Relaxed surfaces of Y5Te2 (C2/c)

Miller indices refer to the conventional cell with roughly a = 17.1 Å, b = 7.1 Å, c = 7.3 Å, beta = 96.6°. A slab's termination, or an adsorbate's site, needn't be the most stable one. Unless it was free, the lattice is the bulk crystal's, which may come from another functional.

A (100) slab with Te2Y3 beyond the crystal's formula (Te8Y18), relaxed in r2SCAN:
26
Lattice="7.0365 0 0 0 7.3311 0 0 0 28.8648" pbc="T T F"
Te 5.819 0.581 7.768
Te 1.218 4.246 7.768
Y 3.98 3.048 7.99
Y 3.056 6.713 7.99
Y 0.912 1.756 9.72
Y 6.124 5.421 9.72
Y 4.455 1.075 10.698
Y 2.582 4.74 10.698
Te 2.319 2.233 12.585
Te 4.718 5.899 12.585
Y 6.557 3.453 12.737
Y 0.48 7.118 12.737
Y 4.456 0.969 14.432
Y 2.581 4.635 14.432
Y 0.48 2.152 16.128
Y 6.557 5.817 16.128
Te 4.718 3.371 16.279
Te 2.319 7.037 16.279
Y 4.455 0.864 18.166
Y 2.582 4.529 18.166
Y 0.912 0.183 19.145
Y 6.124 3.849 19.145
Y 3.056 2.557 20.875
Y 3.98 6.222 20.875
Te 5.819 1.358 21.097
Te 1.218 5.024 21.097

A (100) slab with Te2Y beyond the crystal's formula (Te8Y16), relaxed in r2SCAN:
24
Lattice="7.0365 0 0 0 7.3311 0 0 0 27.4828" pbc="T T F"
Te 5.638 1.542 7.478
Te 1.399 5.208 7.478
Y 3.005 2.846 8.452
Y 4.032 6.512 8.452
Y 0.753 0.229 9.292
Y 6.284 3.894 9.292
Te 1.193 2.54 11.222
Te 5.844 6.206 11.222
Y 3.948 1.287 11.426
Y 3.088 4.952 11.426
Y 0.926 0.027 13.189
Y 6.11 3.692 13.189
Y 2.592 2.988 14.293
Y 4.444 6.653 14.293
Y 6.606 1.727 16.057
Y 0.43 5.393 16.057
Te 2.326 0.474 16.261
Te 4.711 4.14 16.261
Y 2.765 2.786 18.191
Y 4.271 6.451 18.191
Y 0.513 0.168 19.03
Y 6.523 3.834 19.03
Te 4.917 1.472 20.004
Te 2.119 5.138 20.004

A (100) slab with Te6Y3 beyond the crystal's formula (Te16Y28), relaxed in r2SCAN:
44
Lattice="7.3311 0 0 0 14.073 0 0 0 27.4828" pbc="T T F"
Te 1.603 1.311 7.622
Te 5.261 5.739 7.583
Te 1.335 9.187 8.335
Te 5.002 11.952 8.342
Y 6.582 3.003 8.519
Y 2.913 4.055 8.5
Y 3.973 0.627 9.335
Y 0.289 6.437 9.303
Y 3.816 7.93 9.257
Y 0.161 13.182 9.278
Te 2.59 5.831 11.205
Te 6.275 1.181 11.259
Te 6.101 8.201 11.323
Y 1.273 10.082 11.271
Y 4.953 11.07 11.28
Y 1.395 3.027 11.427
Y 5.006 3.948 11.438
Te 2.454 12.946 11.364
Y 0.06 6.107 13.198
Y 3.596 8.008 13.18
Y 7.32 13.104 13.242
Y 3.782 0.927 13.264
Y 6.564 9.628 14.218
Y 3.025 11.523 14.241
Y 6.749 2.546 14.302
Y 2.954 4.448 14.285
Y 5.339 6.607 16.045
Y 1.62 7.527 16.056
Te 0.56 11.682 16.119
Y 1.741 0.473 16.212
Te 4.245 2.353 16.16
Te 4.07 9.374 16.224
Y 5.392 13.557 16.202
Te 0.424 4.723 16.278
Y 6.373 9.928 18.148
Y 6.53 2.625 18.225
Y 2.725 4.117 18.179
Y 2.854 11.446 18.205
Y 0.101 6.5 18.982
Y 3.764 7.552 18.963
Te 1.68 1.368 19.148
Te 5.343 12.675 19.141
Te 5.084 4.815 19.899
Te 1.411 9.244 19.86

A (100) slab with Te4 beyond the crystal's formula (Te16Y30), relaxed in r2SCAN:
46
Lattice="7.3311 0 0 0 14.073 0 0 0 27.4828" pbc="T T F"
Te 1.696 0.563 7.193
Te 5.056 5.316 7.934
Te 1.27 8.604 8.039
Y 2.728 3.391 8.144
Te 5.269 12.125 8.176
Y 2.451 11.34 8.334
Y 6.677 2.568 8.445
Y 3.908 0.567 9.445
Y 0.239 6.041 9.357
Y 3.806 7.781 9.37
Y 0.18 13.418 9.516
Y 4.867 3.98 11.109
Y 4.927 10.895 11.144
Te 6.198 8.127 11.286
Y 1.44 9.847 11.251
Te 6.165 1.269 11.389
Y 1.316 3.09 11.366
Te 2.456 5.939 11.447
Te 2.464 12.763 11.373
Y 3.646 0.876 13.298
Y 7.242 6.039 13.285
Y 3.777 7.984 13.263
Y 7.297 13.181 13.287
Y 6.568 2.571 14.22
Y 3.103 4.516 14.197
Y 6.699 9.679 14.185
Y 3.049 11.447 14.196
Te 0.559 4.615 16.035
Y 1.699 7.465 16.117
Te 4.18 9.286 16.094
Te 0.55 11.865 16.109
Y 1.575 0.708 16.232
Te 4.147 2.428 16.197
Y 5.418 13.733 16.339
Y 5.478 6.575 16.374
Y 6.438 9.988 18.038
Y 2.834 11.21 17.967
Y 6.54 2.774 18.112
Y 2.775 4.514 18.126
Y 3.668 7.987 19.038
Y 0.563 13.288 19.149
Y 0.286 7.164 19.339
Te 5.077 12.502 19.307
Te 1.745 1.951 19.443
Te 5.289 5.239 19.548
Te 1.318 9.992 20.29
